Relaxed structures: P42/mnm RuO2(100) on Cmcm HfSi2(010)

6 cells of RuO2(100) on 6 of HfSi2(010), with [01-2] along [100]; the film is strained by +0.4% and −4.8% in the plane and +3.0% along its normal. The learned potential PET-MAD placed the film on the substrate, for up to three pairs of terminations. DFT then relaxed up to 6 Å on each side of the interface, with the rest of the substrate held and the rest of the film rigid, and the same atoms of each slab alone.

The interface (24 Hf, 72 O, 36 Ru and 48 Si atoms), relaxed in r2SCAN+rVV10:
180
Lattice="0 7.299 0 -10.9147 0 0 0 0 40.96" pbc="T T F"
Si -8.186 0.003 6.779
Si -4.547 0.003 6.779
Si -0.909 0.003 6.779
Si -10.009 1.823 6.77
Si -6.37 1.823 6.77
Si -2.732 1.823 6.77
Si -8.186 3.653 6.779
Si -4.547 3.653 6.779
Si -0.909 3.653 6.779
Si -10.009 5.472 6.77
Si -6.37 5.472 6.77
Si -2.732 5.472 6.77
Hf -8.187 1.822 8.924
Hf -4.549 1.822 8.924
Hf -0.911 1.822 8.924
Hf -8.187 5.472 8.924
Hf -4.549 5.472 8.924
Hf -0.911 5.472 8.924
Si -10.006 3.647 9.584
Si -6.367 3.647 9.584
Si -2.729 3.647 9.584
Si -10.006 7.297 9.584
Si -6.367 7.297 9.584
Si -2.729 7.297 9.584
Si -8.186 0 11.162
Si -4.548 0 11.162
Si -0.91 0 11.162
Si -8.186 3.65 11.162
Si -4.548 3.65 11.162
Si -0.91 3.65 11.162
Hf -10.005 1.825 11.92
Hf -6.367 1.825 11.92
Hf -2.729 1.825 11.92
Hf -10.005 5.474 11.92
Hf -6.367 5.474 11.92
Hf -2.729 5.474 11.92
Si -10.005 0 14.02
Si -6.367 0 14.02
Si -2.729 0 14.02
Si -8.186 1.825 14.022
Si -4.548 1.825 14.022
Si -0.91 1.825 14.022
Si -10.005 3.65 14.02
Si -6.367 3.65 14.02
Si -2.729 3.65 14.02
Si -8.186 5.474 14.022
Si -4.548 5.474 14.022
Si -0.91 5.474 14.022
Hf -4.534 0.004 16.148
Hf -0.922 0.029 16.058
Hf -0.879 3.627 16.108
Hf -8.241 3.704 16.146
Hf -8.17 7.236 16.146
Hf -4.518 3.675 16.152
Si -9.999 1.774 16.726
Si -6.385 1.852 16.918
Si -2.686 1.809 17.013
Si -6.386 5.44 17.065
Si -2.501 5.492 17.067
Si -10.221 5.546 17.228
Si -8.284 1.762 18.312
Si -4.438 5.571 18.304
Si -0.657 1.514 18.451
Si -4.606 1.792 18.451
Si -8.263 5.541 18.526
Hf -10.024 3.604 19.084
Hf -2.732 3.696 19.169
Hf -6.43 0.029 19.325
Hf -2.661 0.005 19.288
Hf -5.794 4.093 20.033
Si -0.598 5.629 20.087
O -0.964 3.944 20.24
O -4.001 3.469 20.81
O -5.918 5.907 20.849
O -7.508 0.88 20.924
O -2.317 1.007 20.936
O -9.282 3.453 20.94
Hf -9.445 1.433 21.362
Ru -0.674 0.075 21.561
Ru -7.313 3.002 21.593
Ru -9.556 5.363 21.684
Ru -2.156 2.876 21.781
Ru -3.953 5.372 21.755
Ru -5.717 0.456 21.911
O -0.373 2.146 22.429
O -7.778 4.671 22.522
O -5.822 2.226 22.612
O -2.317 4.646 22.577
O -9.732 7.081 22.6
O -4.084 7.082 22.673
O -8.751 2.138 23.163
O -10.561 4.629 23.178
O -5.07 4.643 23.194
O -3.19 2.218 23.265
O -1.442 7.026 23.321
O -6.903 7.065 23.259
Ru -6.737 5.305 24.03
Ru -3.047 0.473 24.133
Ru -10.377 2.876 24.085
Ru -4.848 2.918 24.094
Ru -1.264 5.29 24.094
Ru -8.534 0.446 24.175
O -1.097 3.541 24.947
O -6.531 3.573 24.928
O -10.188 1.152 24.98
O -4.704 1.163 24.972
O -8.364 5.976 24.954
O -2.894 6.003 24.978
O -7.434 1.132 25.526
O -1.977 1.137 25.549
O -9.274 3.571 25.498
O -3.793 3.585 25.534
O -5.636 6.001 25.492
O -0.172 5.986 25.524
Ru -5.815 0.439 26.384
Ru -0.359 0.433 26.409
Ru -7.633 2.881 26.387
Ru -2.172 2.876 26.41
Ru -9.458 5.294 26.391
Ru -4.003 5.312 26.396
O -6.007 2.172 27.283
O -0.55 2.172 27.283
O -7.826 4.605 27.283
O -2.369 4.605 27.283
O -9.645 7.038 27.283
O -4.188 7.038 27.283
O -8.739 2.175 27.804
O -3.282 2.175 27.804
O -10.559 4.608 27.804
O -5.101 4.608 27.804
O -6.92 7.041 27.804
O -1.463 7.041 27.804
Ru -8.531 0.443 28.696
Ru -3.074 0.443 28.696
Ru -10.35 2.876 28.696
Ru -4.893 2.876 28.696
Ru -6.712 5.309 28.696
Ru -1.255 5.309 28.696
O -10.158 1.143 29.566
O -4.701 1.143 29.566
O -6.52 3.576 29.566
O -1.062 3.576 29.566
O -8.339 6.009 29.566
O -2.881 6.009 29.566
O -7.427 1.143 30.13
O -1.97 1.143 30.13
O -9.246 3.576 30.13
O -3.789 3.576 30.13
O -5.608 6.009 30.13
O -0.15 6.009 30.13
Ru -5.793 0.45 31.005
Ru -0.336 0.45 31.005
Ru -7.613 2.884 31.005
Ru -2.155 2.884 31.005
Ru -9.432 5.316 31.005
Ru -3.974 5.316 31.005
O -5.971 2.193 31.871
O -0.514 2.193 31.871
O -7.791 4.626 31.871
O -2.333 4.626 31.871
O -9.61 7.059 31.871
O -4.152 7.059 31.871
O -8.682 2.206 32.474
O -3.224 2.206 32.474
O -10.501 4.639 32.474
O -5.044 4.639 32.474
O -6.863 7.072 32.474
O -1.405 7.072 32.474
Ru -8.583 0.406 33.309
Ru -3.126 0.406 33.309
Ru -10.402 2.839 33.309
Ru -4.945 2.839 33.309
Ru -6.764 5.272 33.309
Ru -1.307 5.272 33.309
O -9.977 1.264 34.248
O -4.52 1.264 34.248
O -6.339 3.697 34.248
O -0.882 3.697 34.248
O -8.158 6.13 34.248
O -2.701 6.13 34.248

The strained slab of P42/mnm RuO2(100) alone (72 O and 36 Ru atoms), relaxed in r2SCAN+rVV10:
108
Lattice="0 7.299 0 -10.9147 0 0 0 0 26.88" pbc="T T F"
O -7.216 1.28 6.723
O -1.759 1.28 6.723
O -9.035 3.713 6.723
O -3.578 3.713 6.723
O -10.854 6.146 6.723
O -5.397 6.146 6.723
Ru -5.846 0.403 7.686
Ru -0.388 0.403 7.686
Ru -7.665 2.836 7.686
Ru -2.208 2.836 7.686
Ru -9.484 5.269 7.686
Ru -4.027 5.269 7.686
O -5.936 2.196 8.514
O -0.479 2.196 8.514
O -7.755 4.63 8.514
O -2.298 4.63 8.514
O -9.574 7.062 8.514
O -4.117 7.062 8.514
O -8.687 2.189 9.123
O -3.23 2.189 9.123
O -10.506 4.622 9.123
O -5.049 4.622 9.123
O -6.868 7.055 9.123
O -1.411 7.055 9.123
Ru -8.512 0.447 9.987
Ru -3.054 0.447 9.987
Ru -10.331 2.88 9.987
Ru -4.873 2.88 9.987
Ru -6.693 5.313 9.987
Ru -1.235 5.313 9.987
O -10.157 1.133 10.853
O -4.7 1.133 10.852
O -6.519 3.566 10.853
O -1.062 3.566 10.853
O -8.338 5.999 10.853
O -2.881 5.999 10.852
O -7.432 1.132 11.424
O -1.975 1.133 11.424
O -9.251 3.565 11.424
O -3.794 3.566 11.424
O -5.613 5.999 11.424
O -0.156 5.999 11.424
Ru -5.805 0.434 12.297
Ru -0.348 0.434 12.297
Ru -7.624 2.867 12.297
Ru -2.167 2.867 12.297
Ru -9.443 5.3 12.297
Ru -3.986 5.3 12.297
O -5.993 2.166 13.178
O -0.535 2.166 13.178
O -7.812 4.599 13.178
O -2.355 4.599 13.178
O -9.631 7.032 13.178
O -4.174 7.032 13.178
O -8.725 2.169 13.699
O -3.268 2.169 13.699
O -10.544 4.602 13.699
O -5.087 4.602 13.699
O -6.906 7.035 13.699
O -1.449 7.035 13.699
Ru -8.517 0.437 14.591
Ru -3.06 0.437 14.591
Ru -10.336 2.87 14.591
Ru -4.879 2.87 14.591
Ru -6.698 5.303 14.591
Ru -1.24 5.303 14.591
O -10.144 1.137 15.461
O -4.686 1.137 15.461
O -6.505 3.57 15.461
O -1.048 3.57 15.461
O -8.325 6.003 15.461
O -2.867 6.003 15.461
O -7.413 1.137 16.025
O -1.955 1.137 16.025
O -9.232 3.57 16.025
O -3.774 3.57 16.025
O -5.593 6.003 16.025
O -0.136 6.003 16.025
Ru -5.779 0.444 16.9
Ru -0.322 0.444 16.9
Ru -7.598 2.877 16.9
Ru -2.141 2.877 16.9
Ru -9.417 5.31 16.9
Ru -3.96 5.31 16.9
O -5.957 2.186 17.767
O -0.5 2.186 17.767
O -7.776 4.619 17.767
O -2.319 4.619 17.767
O -9.595 7.052 17.767
O -4.138 7.052 17.767
O -8.668 2.199 18.37
O -3.21 2.199 18.37
O -10.487 4.632 18.37
O -5.029 4.632 18.37
O -6.848 7.065 18.37
O -1.391 7.065 18.37
Ru -8.569 0.4 19.205
Ru -3.112 0.4 19.205
Ru -10.388 2.833 19.205
Ru -4.931 2.833 19.205
Ru -6.75 5.266 19.205
Ru -1.292 5.266 19.205
O -9.963 1.258 20.143
O -4.506 1.258 20.143
O -6.325 3.691 20.143
O -0.868 3.691 20.143
O -8.144 6.124 20.143
O -2.687 6.124 20.143

The interface (24 Hf, 72 O, 36 Ru and 48 Si atoms), relaxed in r2SCAN+rVV10:
180
Lattice="0 7.299 0 -10.9147 0 0 0 0 40.32" pbc="T T F"
Si -8.187 1.825 6.515
Si -4.549 1.825 6.515
Si -0.911 1.825 6.515
Si -8.187 5.474 6.515
Si -4.549 5.474 6.515
Si -0.911 5.474 6.515
Hf -10.008 0 7.219
Hf -6.369 0 7.219
Hf -2.731 0 7.219
Hf -10.008 3.649 7.219
Hf -6.369 3.649 7.219
Hf -2.731 3.649 7.219
Si -8.19 0.003 9.292
Si -4.551 0.003 9.292
Si -0.913 0.003 9.292
Si -10.006 1.827 9.287
Si -6.368 1.827 9.287
Si -2.73 1.827 9.287
Si -8.19 3.652 9.292
Si -4.551 3.652 9.292
Si -0.913 3.652 9.292
Si -10.006 5.477 9.287
Si -6.368 5.477 9.287
Si -2.73 5.477 9.287
Hf -8.186 1.825 11.402
Hf -4.548 1.825 11.402
Hf -0.91 1.825 11.402
Hf -8.186 5.474 11.402
Hf -4.548 5.474 11.402
Hf -0.91 5.474 11.402
Si -10.005 0 12.16
Si -6.367 0 12.16
Si -2.729 0 12.16
Si -10.005 3.65 12.16
Si -6.367 3.65 12.16
Si -2.729 3.65 12.16
Si -8.186 0 13.713
Si -4.548 0 13.713
Si -0.91 0 13.713
Si -8.186 3.65 13.713
Si -4.548 3.65 13.713
Si -0.91 3.65 13.713
Hf -10.005 1.825 14.471
Hf -6.367 1.825 14.471
Hf -2.729 1.825 14.471
Hf -10.005 5.474 14.471
Hf -6.367 5.474 14.471
Hf -2.729 5.474 14.471
Si -6.328 0.027 16.576
Si -2.722 0.027 16.567
Si -8.178 1.816 16.646
Si -0.932 1.808 16.628
Si -4.559 1.86 16.592
Si -6.392 3.618 16.603
Si -2.726 3.631 16.575
Si -8.198 5.409 16.556
Si -4.535 5.501 16.571
Si -0.918 5.48 16.62
Si -10.043 7.256 16.645
Si -9.982 3.643 16.655
Hf -8.126 7.124 18.578
Hf -4.482 0.136 18.676
Hf -4.568 3.633 18.65
Hf -0.946 3.646 18.696
Hf -1.022 7.272 18.758
Hf -8.052 3.723 18.872
Si -6.197 5.539 19.262
Si -2.844 5.484 19.284
Si -9.873 1.595 19.365
O -6.945 2.449 20.083
O -8.849 5.488 20.168
Si -2.885 2.062 20.366
O -10.865 0.667 20.495
O -5.331 0.659 20.513
Si -10.351 4.879 20.45
O -1.606 3.067 20.617
O -3.5 5.389 20.824
Si -6.909 0.957 21.05
Ru -5.041 2.653 21.103
Ru -8.969 0.101 21.274
Ru -10.662 2.585 21.319
Ru -3.425 0.051 21.375
Ru -6.81 4.829 21.445
Ru -1.608 5.038 21.369
O -3.389 2.006 22.087
O -10.621 4.473 22.076
O -7.137 6.77 22.067
O -9.044 1.876 22.196
O -5.23 4.271 22.228
O -1.727 6.794 22.218
O -6.455 1.791 22.484
O -8.125 4.345 22.838
O -0.758 1.934 22.91
O -9.928 6.75 22.883
O -4.467 6.784 22.937
O -2.518 4.379 22.98
Ru -0.648 0.154 23.698
Ru -7.969 2.557 23.675
Ru -6.097 0.158 23.764
Ru -2.39 2.629 23.771
Ru -4.232 5.027 23.756
Ru -9.678 5.069 23.79
O -7.759 0.831 24.571
O -2.296 0.856 24.57
O -9.545 3.291 24.584
O -4.071 3.271 24.594
O -5.9 5.717 24.596
O -0.454 5.709 24.59
O -10.479 0.838 25.14
O -6.829 3.271 25.075
O -5.014 0.861 25.155
O -1.354 3.28 25.192
O -8.626 5.723 25.189
O -3.182 5.726 25.175
Ru -8.838 0.158 26.033
Ru -3.377 0.162 26.023
Ru -10.648 2.578 26.028
Ru -5.208 2.588 26.011
Ru -7.007 5.008 26.016
Ru -1.55 5.027 26.038
O -9.024 1.887 26.912
O -3.567 1.887 26.912
O -10.843 4.32 26.912
O -5.386 4.32 26.912
O -7.205 6.753 26.912
O -1.748 6.753 26.912
O -6.299 1.889 27.433
O -0.842 1.889 27.433
O -8.118 4.322 27.433
O -2.661 4.322 27.433
O -9.937 6.755 27.433
O -4.48 6.755 27.433
Ru -6.091 0.158 28.325
Ru -0.634 0.158 28.325
Ru -7.91 2.591 28.325
Ru -2.453 2.591 28.325
Ru -9.729 5.024 28.325
Ru -4.272 5.024 28.325
O -7.718 0.858 29.195
O -2.26 0.858 29.195
O -9.537 3.291 29.195
O -4.08 3.291 29.195
O -5.899 5.724 29.195
O -0.441 5.724 29.195
O -10.444 0.858 29.759
O -4.987 0.858 29.759
O -6.806 3.291 29.759
O -1.348 3.291 29.759
O -8.625 5.724 29.759
O -3.167 5.724 29.759
Ru -8.811 0.165 30.634
Ru -3.353 0.165 30.634
Ru -10.63 2.598 30.634
Ru -5.172 2.598 30.634
Ru -6.992 5.031 30.634
Ru -1.534 5.031 30.634
O -8.989 1.907 31.501
O -3.531 1.907 31.501
O -10.808 4.34 31.501
O -5.35 4.34 31.501
O -7.169 6.773 31.501
O -1.712 6.773 31.501
O -6.242 1.92 32.104
O -0.784 1.92 32.104
O -8.061 4.353 32.104
O -2.603 4.353 32.104
O -9.88 6.786 32.104
O -4.422 6.786 32.104
Ru -6.143 0.121 32.939
Ru -0.686 0.121 32.939
Ru -7.962 2.554 32.939
Ru -2.505 2.554 32.939
Ru -9.781 4.987 32.939
Ru -4.324 4.987 32.939
O -7.537 0.979 33.877
O -2.08 0.979 33.877
O -9.356 3.412 33.877
O -3.899 3.412 33.877
O -5.718 5.845 33.877
O -0.261 5.845 33.877

The interface (24 Hf, 72 O, 36 Ru and 48 Si atoms), relaxed in r2SCAN+rVV10:
180
Lattice="0 7.299 0 -10.9147 0 0 0 0 40.32" pbc="T T F"
Hf -8.189 3.647 6.797
Hf -4.551 3.647 6.797
Hf -0.913 3.647 6.797
Hf -8.189 7.297 6.797
Hf -4.551 7.297 6.797
Hf -0.913 7.297 6.797
Si -10.008 1.823 7.003
Si -6.37 1.823 7.003
Si -2.732 1.823 7.003
Si -10.008 5.472 7.003
Si -6.37 5.472 7.003
Si -2.732 5.472 7.003
Si -8.187 1.821 8.79
Si -4.549 1.821 8.79
Si -0.91 1.821 8.79
Si -8.187 5.471 8.79
Si -4.549 5.471 8.79
Si -0.91 5.471 8.79
Hf -10.005 3.647 9.633
Hf -6.367 3.647 9.633
Hf -2.729 3.647 9.633
Hf -10.005 7.296 9.633
Hf -6.367 7.296 9.633
Hf -2.729 7.296 9.633
Si -8.186 0 11.707
Si -4.548 0 11.707
Si -0.91 0 11.707
Si -10.005 1.825 11.705
Si -6.367 1.825 11.705
Si -2.729 1.825 11.705
Si -8.186 3.65 11.707
Si -4.548 3.65 11.707
Si -0.91 3.65 11.707
Si -10.005 5.474 11.705
Si -6.367 5.474 11.705
Si -2.729 5.474 11.705
Hf -8.186 1.825 13.807
Hf -4.548 1.825 13.807
Hf -0.91 1.825 13.807
Hf -8.186 5.474 13.807
Hf -4.548 5.474 13.807
Hf -0.91 5.474 13.807
Si -2.717 0.006 14.536
Si -6.378 3.651 14.534
Si -2.724 3.651 14.535
Si -6.372 7.295 14.528
Si -10.007 0.009 14.579
Si -10.003 3.643 14.57
Si -8.189 0.014 16.121
Si -4.551 0 16.083
Si -0.895 0.025 16.127
Si -0.907 3.632 16.118
Si -8.201 3.654 16.125
Si -4.541 3.657 16.092
Hf -6.361 1.842 16.843
Hf -6.362 5.474 16.809
Hf -2.714 5.487 16.799
Hf -2.739 1.808 16.902
Hf -10.027 5.476 16.89
Hf -9.993 1.84 17.039
Si -2.78 3.7 18.816
Si -6.249 3.743 18.91
Si -4.471 5.444 18.906
Si -6.321 7.172 18.861
Si -2.857 7.246 18.944
Si -8.012 1.579 18.951
Si -1.02 1.82 19.008
Si -4.602 1.881 18.951
Si -10.387 3.782 19.032
Si -8.175 5.349 19.035
Si -9.821 7.221 19.012
Si -1.054 5.563 19.218
O -9.165 4.245 20.114
O -3.703 4.413 20.173
O -0.067 6.659 20.179
O -5.695 6.921 20.385
O -7.525 1.944 20.468
O -1.802 1.929 20.473
Ru -1.725 3.926 20.983
Ru -7.261 3.89 21.109
Ru -3.679 6.403 21.085
Ru -10.878 1.372 21.214
Ru -5.512 1.563 21.175
Ru -9.043 6.284 21.167
O -3.843 0.86 21.925
O -0.081 3.2 21.878
O -5.582 3.311 21.947
O -1.99 5.712 21.861
O -9.214 0.733 21.994
O -7.372 5.655 21.958
O -2.855 3.289 22.548
O -1.111 0.771 22.601
O -8.328 3.217 22.647
O -10.171 5.622 22.58
O -4.698 5.707 22.627
O -6.521 0.806 22.682
Ru -2.749 1.501 23.383
Ru -10.011 3.886 23.421
Ru -4.516 3.952 23.421
Ru -6.358 6.343 23.447
Ru -0.944 6.318 23.4
Ru -8.18 1.465 23.461
O -9.846 2.156 24.299
O -4.368 2.188 24.282
O -6.167 4.595 24.309
O -0.757 4.58 24.27
O -8.007 7.019 24.318
O -2.577 7.036 24.263
O -1.657 2.162 24.837
O -10.76 7.015 24.831
O -7.104 2.173 24.875
O -8.934 4.593 24.854
O -3.453 4.607 24.864
O -5.282 7.038 24.876
Ru -5.466 1.479 25.727
Ru -0.027 1.459 25.721
Ru -7.29 3.908 25.726
Ru -1.836 3.9 25.729
Ru -9.124 6.328 25.723
Ru -3.65 6.343 25.73
O -9.306 0.77 26.611
O -3.848 0.77 26.611
O -5.667 3.203 26.611
O -0.21 3.203 26.611
O -7.486 5.636 26.611
O -2.029 5.636 26.611
O -6.581 0.772 27.132
O -1.123 0.772 27.132
O -8.4 3.205 27.132
O -2.942 3.205 27.132
O -10.219 5.638 27.132
O -4.761 5.638 27.132
Ru -8.191 1.474 28.024
Ru -2.734 1.474 28.024
Ru -10.011 3.907 28.024
Ru -4.553 3.907 28.024
Ru -6.372 6.34 28.024
Ru -0.915 6.34 28.024
O -9.818 2.173 28.894
O -4.361 2.173 28.894
O -6.18 4.606 28.894
O -0.723 4.606 28.894
O -7.999 7.039 28.894
O -2.542 7.039 28.894
O -7.087 2.174 29.458
O -1.63 2.174 29.458
O -8.906 4.607 29.458
O -3.449 4.607 29.458
O -10.725 7.04 29.458
O -5.268 7.04 29.458
Ru -10.911 1.481 30.333
Ru -5.454 1.481 30.333
Ru -7.273 3.914 30.333
Ru -1.815 3.914 30.333
Ru -9.092 6.347 30.333
Ru -3.635 6.347 30.333
O -9.27 0.79 31.2
O -3.813 0.79 31.2
O -5.632 3.223 31.2
O -0.174 3.223 31.2
O -7.451 5.656 31.2
O -1.994 5.656 31.2
O -6.523 0.803 31.802
O -1.066 0.803 31.802
O -8.342 3.236 31.802
O -2.885 3.236 31.802
O -10.161 5.669 31.802
O -4.704 5.669 31.802
Ru -8.243 1.437 32.638
Ru -2.786 1.437 32.638
Ru -10.063 3.87 32.638
Ru -4.605 3.87 32.638
Ru -6.424 6.303 32.638
Ru -0.967 6.303 32.638
O -9.638 2.295 33.576
O -4.18 2.295 33.576
O -5.999 4.728 33.576
O -0.542 4.728 33.576
O -7.819 7.161 33.576
O -2.361 7.161 33.576
